Relaxed structures: I-42d CuAlSe2(103) on I-42d CuInSe2(103)

1 cell of CuAlSe2(103) on 1 of CuInSe2(103), with [010] along [010]; the film is strained by +4.3% and +3.8% in the plane and −3.0% along its normal. The learned potential PET-MAD placed the film on the substrate, for up to three pairs of terminations. DFT then relaxed up to 6 Å on each side of the interface, with the rest of the substrate held and the rest of the film rigid, and the same atoms of each slab alone.

The interface (16 Al, 30 Cu, 14 In and 60 Se atoms), relaxed in r2SCAN+rVV10:
120
Lattice="5.7861 0 0 -2.893 10.4423 0 0 0 60.48" pbc="T T F"
Se 1.65 6.345 7.371
Se 1.608 2.144 8.195
In 0.486 4.49 8.43
Se -1.49 8.426 9.098
In 0.384 0.287 9.424
Cu 2.697 6.506 9.47
Se 4.181 4.542 9.988
Cu 2.765 2.543 10.269
Se 4.184 0.664 10.979
In -0.015 8.8 11.188
Se 1.637 6.852 11.634
In -0.037 4.88 12.04
Se 1.446 2.746 12.314
Cu -0.003 0.86 12.791
Se -1.621 9.291 13.234
Cu 2.893 7.282 13.636
Se -1.446 5.418 14.135
In 2.893 3.263 14.44
Se 4.514 1.254 14.842
In 0 9.687 15.245
Se 1.446 7.532 15.55
Cu 0 5.668 16.049
Se 1.272 3.658 16.451
Cu 0 1.649 16.853
Se -1.446 10.227 17.353
In 2.893 8.072 17.658
Se -1.272 6.063 18.06
In 2.893 4.053 18.462
Se 4.34 1.898 18.767
Cu 2.893 0.034 19.266
Se 1.272 8.467 19.669
Cu 0 6.458 20.071
Se 1.446 4.593 20.57
In 0 2.439 20.875
Se 1.621 0.429 21.277
In 2.893 8.862 21.679
Se -1.446 6.707 21.984
Cu 2.893 4.843 22.484
Se 4.165 2.834 22.886
Cu 2.893 0.824 23.288
Se 1.446 9.402 23.787
In 0 7.248 24.092
Se 1.627 5.237 24.504
In 0.007 3.23 24.884
Se 1.438 1.064 25.199
Cu 2.89 9.635 25.705
Se -1.632 7.615 26.087
Cu 2.888 5.604 26.535
Se 4.361 3.755 27
In 2.902 1.612 27.287
Se 1.592 10.021 27.695
In -0.014 8.004 28.09
Se 1.471 5.879 28.489
Cu -0.006 3.998 28.953
Se 1.316 1.993 29.333
Cu 2.869 10.43 29.707
Se -1.602 8.415 30.116
Al 2.839 6.413 30.393
Se 4.216 4.44 30.779
Al 2.808 2.483 31.146
Se 4.197 0.505 31.505
Cu -0.04 8.921 31.92
Se 1.353 6.916 32.234
Cu -0.033 4.922 32.627
Se 1.331 2.913 33
Al -0.082 0.952 33.334
Se -1.606 9.422 33.733
Al 2.804 7.441 34.094
Se 4.212 5.476 34.451
Cu 2.852 3.459 34.849
Se 4.254 1.466 35.187
Cu -0.041 9.939 35.548
Se 1.318 7.903 35.933
Al -0.08 5.919 36.285
Se 1.294 3.929 36.672
Al -0.081 1.938 37.05
Se -1.575 10.396 37.403
Cu 2.846 8.366 37.793
Se -1.542 6.359 38.153
Cu 2.852 4.353 38.52
Se 4.211 2.317 38.906
Al 2.813 0.333 39.257
Se 1.294 8.785 39.645
Al -0.081 6.794 40.023
Se 1.318 4.81 40.375
Cu -0.047 2.78 40.765
Se 1.351 0.773 41.125
Cu 2.852 9.209 41.493
Se -1.575 7.173 41.879
Al 2.813 5.189 42.23
Se 4.187 3.199 42.617
Al 2.812 1.208 42.996
Se 1.318 9.667 43.348
Cu -0.047 7.636 43.738
Se 1.351 5.629 44.098
Cu -0.041 3.623 44.466
Se 1.318 1.587 44.851
Al 2.813 10.045 45.203
Se -1.599 8.056 45.59
Al 2.812 6.064 45.969
Se 4.211 4.08 46.321
Cu 2.846 2.05 46.711
Se 4.245 0.043 47.071
Cu -0.041 8.479 47.439
Se 1.318 6.444 47.824
Al -0.08 4.459 48.176
Se 1.313 2.511 48.54
Al -0.104 0.555 48.952
Se -1.56 9.025 49.279
Cu 2.754 6.996 49.757
Se 4.259 4.971 50.05
Cu 2.622 3.017 50.548
Se 4.21 1.048 50.774
Al -0.102 9.53 51.236
Al 0.411 5.2 51.425
Cu 3.237 8.615 51.628
Se 1.19 7.447 51.665
Cu 0.467 1.396 52.061
Se 1.438 3.513 52.561
Se -1.402 9.973 53.109

The strained slab of I-42d CuAlSe2(103) alone (16 Al, 16 Cu and 32 Se atoms), relaxed in r2SCAN+rVV10:
64
Lattice="5.7861 0 0 -2.893 10.4423 0 0 0 38.4" pbc="T T F"
Se -1.436 8.234 7.42
Se 4.206 4.453 8.457
Al 3.341 6.675 8.669
Se 4.144 0.612 9.342
Cu -0.643 8.566 9.556
Al 3.234 2.726 9.718
Se 1.371 6.958 10.034
Cu -0.162 5.049 10.349
Se 1.172 2.983 10.819
Al -0.115 0.877 11.115
Se -1.59 9.389 11.584
Al 2.758 7.441 11.928
Se 4.191 5.483 12.306
Cu 2.818 3.408 12.544
Se 4.267 1.45 13.028
Cu -0.041 9.939 13.401
Se 1.318 7.903 13.787
Al -0.08 5.919 14.138
Se 1.294 3.929 14.525
Al -0.081 1.938 14.904
Se -1.575 10.396 15.256
Cu 2.846 8.366 15.646
Se -1.542 6.359 16.006
Cu 2.852 4.353 16.374
Se 4.211 2.317 16.759
Al 2.813 0.333 17.11
Se 1.294 8.785 17.498
Al -0.081 6.794 17.877
Se 1.318 4.81 18.229
Cu -0.047 2.78 18.619
Se 1.351 0.773 18.979
Cu 2.852 9.209 19.346
Se -1.575 7.173 19.732
Al 2.813 5.189 20.083
Se 4.187 3.199 20.471
Al 2.812 1.208 20.849
Se 1.318 9.667 21.201
Cu -0.047 7.636 21.591
Se 1.351 5.629 21.951
Cu -0.041 3.623 22.319
Se 1.318 1.587 22.705
Al 2.813 10.045 23.056
Se -1.599 8.056 23.443
Al 2.812 6.064 23.822
Se 4.211 4.08 24.174
Cu 2.846 2.05 24.564
Se 4.245 0.043 24.924
Cu -0.041 8.479 25.292
Se 1.318 6.444 25.677
Al -0.08 4.459 26.029
Se 1.313 2.511 26.393
Al -0.104 0.555 26.805
Se -1.56 9.025 27.132
Cu 2.754 6.996 27.61
Se 4.259 4.971 27.904
Cu 2.622 3.017 28.401
Se 4.21 1.048 28.628
Al -0.102 9.53 29.09
Al 0.411 5.2 29.278
Se 1.19 7.447 29.518
Cu 3.237 8.615 29.482
Cu 0.467 1.396 29.914
Se 1.438 3.513 30.415
Se -1.402 9.973 30.962

The interface (16 Al, 30 Cu, 14 In and 60 Se atoms), relaxed in r2SCAN+rVV10:
120
Lattice="5.7861 0 0 -2.893 10.4423 0 0 0 60.48" pbc="T T F"
Se 4.511 4.413 7.115
Se 4.524 0.731 7.911
Cu 2.993 5.796 7.98
Cu 3.323 2.751 8.326
In 0.45 9.316 9.055
Se 1.503 6.925 9.231
In -0.106 4.821 9.352
Se 1.427 2.701 9.758
Cu 5.545 0.83 10.064
Se -1.619 9.345 10.623
Cu 2.996 7.281 11.114
Se -1.421 5.368 11.567
In 2.863 3.25 11.851
Se 4.518 1.246 12.237
In 0 9.687 12.673
Se 1.446 7.532 12.978
Cu 0 5.668 13.477
Se 1.272 3.658 13.88
Cu 0 1.649 14.282
Se -1.446 10.227 14.781
In 2.893 8.072 15.086
Se -1.272 6.063 15.488
In 2.893 4.053 15.89
Se 4.34 1.898 16.195
Cu 2.893 0.034 16.695
Se 1.272 8.467 17.097
Cu 0 6.458 17.499
Se 1.446 4.593 17.998
In 0 2.439 18.303
Se 1.621 0.429 18.706
In 2.893 8.862 19.108
Se -1.446 6.707 19.413
Cu 2.893 4.843 19.912
Se 4.165 2.834 20.314
Cu 2.893 0.824 20.716
Se 1.446 9.402 21.216
In 0 7.248 21.521
Se 1.621 5.238 21.923
In 0 3.229 22.325
Se 1.446 1.074 22.63
Cu 2.893 9.652 23.13
Se -1.621 7.643 23.532
Cu 2.889 5.634 23.936
Se 4.335 3.763 24.426
In 2.906 1.6 24.727
Se 1.634 10.039 25.153
In 0.01 8.03 25.53
Se 1.437 5.865 25.845
Cu -0.007 3.99 26.341
Se 1.271 1.978 26.721
Cu -2.884 10.417 27.181
Se -1.421 8.557 27.644
In 2.905 6.415 27.929
Se 4.493 4.383 28.337
In 2.881 2.365 28.73
Se 4.367 0.241 29.129
Cu -0.003 8.8 29.595
Se 1.322 6.798 29.977
Cu -0.018 4.791 30.352
Se 1.295 2.776 30.759
Al -0.051 0.779 31.031
Se -1.568 9.248 31.418
Al 2.813 7.291 31.79
Se 4.202 5.313 32.148
Cu 2.855 3.288 32.564
Se 4.252 1.284 32.872
Cu -0.028 9.732 33.264
Se 1.331 7.722 33.64
Al -0.08 5.761 33.979
Se 1.288 3.785 34.378
Al -0.091 1.809 34.734
Se -1.566 10.303 35.084
Cu 2.854 8.273 35.474
Se -1.534 6.266 35.834
Cu 2.86 4.26 36.202
Se 4.219 2.224 36.587
Al 2.821 0.24 36.938
Se 1.302 8.692 37.326
Al -0.073 6.701 37.705
Se 1.327 4.717 38.057
Cu -0.039 2.687 38.447
Se 1.359 0.679 38.807
Cu 2.86 9.116 39.174
Se -1.567 7.08 39.56
Al 2.821 5.096 39.911
Se 4.195 3.106 40.298
Al 2.82 1.115 40.677
Se 1.327 9.573 41.029
Cu -0.039 7.543 41.419
Se 1.359 5.536 41.779
Cu -0.033 3.53 42.147
Se 1.326 1.494 42.533
Al 2.821 9.952 42.884
Se -1.591 7.963 43.271
Al 2.82 5.971 43.65
Se 4.22 3.987 44.002
Cu 2.854 1.957 44.392
Se 1.36 10.392 44.752
Cu -0.033 8.387 45.12
Se 1.326 6.351 45.505
Al -0.072 4.366 45.857
Se 1.302 2.377 46.244
Al -0.073 0.385 46.623
Se -1.567 8.844 46.975
Cu 2.854 6.814 47.365
Se 4.253 4.806 47.725
Cu 2.84 2.86 48.247
Se 4.195 0.793 48.458
Al -0.131 9.283 48.837
Se 1.295 7.323 49.178
Al -0.127 5.384 49.64
Se 1.16 3.285 49.944
Cu -0.175 1.197 50.413
Se -1.506 9.764 50.727
Al 3.218 3.557 51.04
Cu 2.153 8.091 51.24
Se 4.122 5.672 51.393
Al 0.443 10.083 52.103
Se 4.22 1.85 52.305
Se 1.466 8.533 53.365

The strained slab of I-42d CuAlSe2(103) alone (16 Al, 16 Cu and 32 Se atoms), relaxed in r2SCAN+rVV10:
64
Lattice="5.7861 0 0 -2.893 10.4423 0 0 0 38.4" pbc="T T F"
Se 1.531 6.742 7.385
Se 1.456 2.788 7.924
Cu 0.203 8.273 8.4
Cu 0.481 4.893 8.467
Se -1.753 9.294 8.962
Al 0.417 1.135 9.101
Al 2.72 7.19 9.325
Se 4.209 5.259 9.734
Cu 2.56 3.323 9.967
Se 4.251 1.319 10.449
Cu -0.059 9.651 10.715
Se 1.337 7.691 11.271
Al -0.106 5.733 11.569
Se 1.292 3.767 11.998
Al -0.11 1.807 12.357
Se -1.566 10.303 12.695
Cu 2.854 8.273 13.085
Se -1.534 6.266 13.445
Cu 2.86 4.26 13.813
Se 4.219 2.224 14.199
Al 2.821 0.24 14.55
Se 1.302 8.692 14.937
Al -0.073 6.701 15.316
Se 1.327 4.717 15.668
Cu -0.039 2.687 16.058
Se 1.359 0.679 16.418
Cu 2.86 9.116 16.786
Se -1.567 7.08 17.171
Al 2.821 5.096 17.523
Se 4.195 3.106 17.91
Al 2.82 1.115 18.289
Se 1.327 9.573 18.641
Cu -0.039 7.543 19.031
Se 1.359 5.536 19.391
Cu -0.033 3.53 19.759
Se 1.326 1.494 20.144
Al 2.821 9.952 20.495
Se -1.591 7.963 20.883
Al 2.82 5.971 21.261
Se 4.22 3.987 21.613
Cu 2.854 1.957 22.003
Se 1.36 10.392 22.363
Cu -0.033 8.387 22.731
Se 1.326 6.351 23.117
Al -0.072 4.366 23.468
Se 1.302 2.377 23.855
Al -0.073 0.385 24.234
Se -1.567 8.844 24.586
Cu 2.854 6.814 24.976
Se 4.253 4.806 25.336
Cu 2.84 2.86 25.859
Se 4.195 0.793 26.069
Al -0.131 9.283 26.448
Se 1.295 7.323 26.79
Al -0.127 5.384 27.252
Se 1.16 3.285 27.555
Cu -0.175 1.197 28.025
Se -1.506 9.764 28.338
Al 3.218 3.557 28.652
Cu 2.153 8.091 28.852
Se 4.122 5.672 29.004
Al 0.443 10.083 29.715
Se 4.22 1.85 29.916
Se 1.466 8.533 30.976

The interface (16 Al, 30 Cu, 14 In and 60 Se atoms), relaxed in r2SCAN+rVV10:
120
Lattice="5.7861 0 0 -2.893 10.4423 0 0 0 60.48" pbc="T T F"
Se 4.511 4.413 7.319
Se 4.524 0.731 8.114
Cu 2.993 5.796 8.183
Cu 3.323 2.751 8.529
In 0.45 9.316 9.258
Se 1.503 6.925 9.435
In -0.106 4.821 9.556
Se 1.427 2.701 9.961
Cu 5.545 0.83 10.267
Se -1.619 9.345 10.827
Cu 2.996 7.281 11.318
Se -1.421 5.368 11.77
In 2.863 3.25 12.055
Se 4.518 1.246 12.441
In 0 9.687 12.877
Se 1.446 7.532 13.182
Cu 0 5.668 13.681
Se 1.272 3.658 14.083
Cu 0 1.649 14.485
Se -1.446 10.227 14.985
In 2.893 8.072 15.29
Se -1.272 6.063 15.692
In 2.893 4.053 16.094
Se 4.34 1.898 16.399
Cu 2.893 0.034 16.898
Se 1.272 8.467 17.301
Cu 0 6.458 17.703
Se 1.446 4.593 18.202
In 0 2.439 18.507
Se 1.621 0.429 18.909
In 2.893 8.862 19.311
Se -1.446 6.707 19.616
Cu 2.893 4.843 20.116
Se 4.165 2.834 20.518
Cu 2.893 0.824 20.92
Se 1.446 9.402 21.419
In 0 7.248 21.724
Se 1.621 5.238 22.127
In 0 3.229 22.529
Se 1.446 1.074 22.834
Cu 2.893 9.652 23.333
Se -1.621 7.643 23.735
Cu 2.915 5.628 24.12
Se 4.346 3.761 24.644
In 2.924 1.585 24.921
Se 1.631 10.022 25.362
In -0.051 8.047 25.778
Se 1.44 5.887 26.002
Cu 0.058 4 26.526
Se 1.284 1.977 26.925
Cu -2.859 10.372 27.392
Se -1.382 8.567 27.926
In 2.819 6.552 28.103
Se 4.442 4.424 28.487
In 2.914 2.279 28.916
Se 4.376 0.222 29.312
Se 1.288 6.873 30.142
Al -0.005 4.929 30.468
Se 1.268 2.873 30.943
Al -0.127 0.801 31.228
Se -1.547 9.388 31.497
Cu 2.846 7.422 31.933
Se 4.255 5.379 32.28
Cu 2.899 3.399 32.731
Se 4.206 1.357 33.063
Al -0.13 9.83 33.365
Se 1.285 7.877 33.784
Al -0.088 5.907 34.158
Se 1.309 3.926 34.518
Cu -0.053 1.9 34.907
Se -1.541 10.356 35.255
Cu 2.845 8.389 35.617
Se -1.582 6.353 36.002
Al 2.806 4.368 36.354
Se 4.18 2.379 36.741
Al 2.805 0.387 37.12
Se 1.311 8.846 37.472
Cu -0.054 6.816 37.862
Se 1.344 4.808 38.222
Cu -0.048 2.803 38.59
Se 1.311 0.766 38.975
Al 2.806 9.225 39.327
Se -1.606 7.235 39.714
Al 2.805 5.243 40.093
Se 4.205 3.26 40.445
Cu 2.839 1.23 40.835
Se 1.344 9.664 41.195
Cu -0.048 7.659 41.562
Se 1.311 5.623 41.948
Al -0.087 3.639 42.299
Se 1.287 1.649 42.687
Al 2.805 10.1 43.065
Se -1.582 8.116 43.417
Cu 2.839 6.086 43.807
Se 4.237 4.078 44.167
Cu 2.845 2.073 44.535
Se 4.204 0.037 44.921
Al -0.087 8.495 45.272
Se 1.287 6.505 45.659
Al -0.088 4.513 46.038
Se 1.312 2.53 46.39
Cu -0.054 0.5 46.78
Se -1.549 8.935 47.14
Cu 2.845 6.929 47.508
Se 4.204 4.893 47.893
Al 2.806 2.909 48.245
Se 4.199 0.961 48.609
Al -0.111 9.446 49.021
Se 1.326 7.475 49.348
Cu -0.146 5.445 49.826
Se 1.359 3.42 50.12
Cu -0.278 1.466 50.617
Se -1.583 9.94 50.844
Al 2.784 7.98 51.306
Al 3.297 3.649 51.494
Se 4.076 5.897 51.734
Cu 0.337 7.065 51.698
Cu 0.46 10.287 52.13
Se 4.324 1.962 52.631
Se 1.484 8.423 53.178
